Relaxed structures from a DFT study of the gas-phase ligand exchange NbF5 + AlH3 → NbHF4 + AlH2F

They can include metastable forms and fragments. Learned potentials proposed many of the starting structures.

A free molecule (4 F, 1 H and 1 Nb atoms, singlet), relaxed in ωB97X-D3(BJ):
6
pbc="F F F"
Nb -0.075 -0.021 0.061
F -1.007 0.959 -1.222
F -1.008 -1.57 -0.261
F -0.439 1.161 1.42
F 1.289 -0.883 0.993
H 1.24 0.355 -0.991

The products' complex (1 Al, 5 F, 3 H and 1 Nb atoms, singlet), relaxed in ωB97X-D3(BJ):
10
pbc="F F F"
Nb 1.043 -0.473 0.277
F 0.02 1.44 0.355
F 2.606 -1.398 0.683
F 1.803 0.391 -1.159
F -1.648 1.329 -1.902
F 0.542 -0.407 2.052
Al -1.51 0.896 -0.316
H -0.707 -0.669 -0.358
H -2.705 0.892 0.689
H 0.557 -2.001 -0.321

An intermediate (1 Al, 5 F, 3 H and 1 Nb atoms, singlet), relaxed in ωB97X-D3(BJ):
10
pbc="F F F"
Nb 0.766 0.729 -0.553
F 0.576 -1.215 0.247
F 1.047 1.268 1.199
F -0.118 0.05 -2.036
F 0.648 2.453 -1.16
F 2.467 0.167 -0.956
Al -1.127 -1.094 0.822
H -1.175 -0.962 2.388
H -2.089 -1.913 -0.113
H -0.995 0.515 0.162
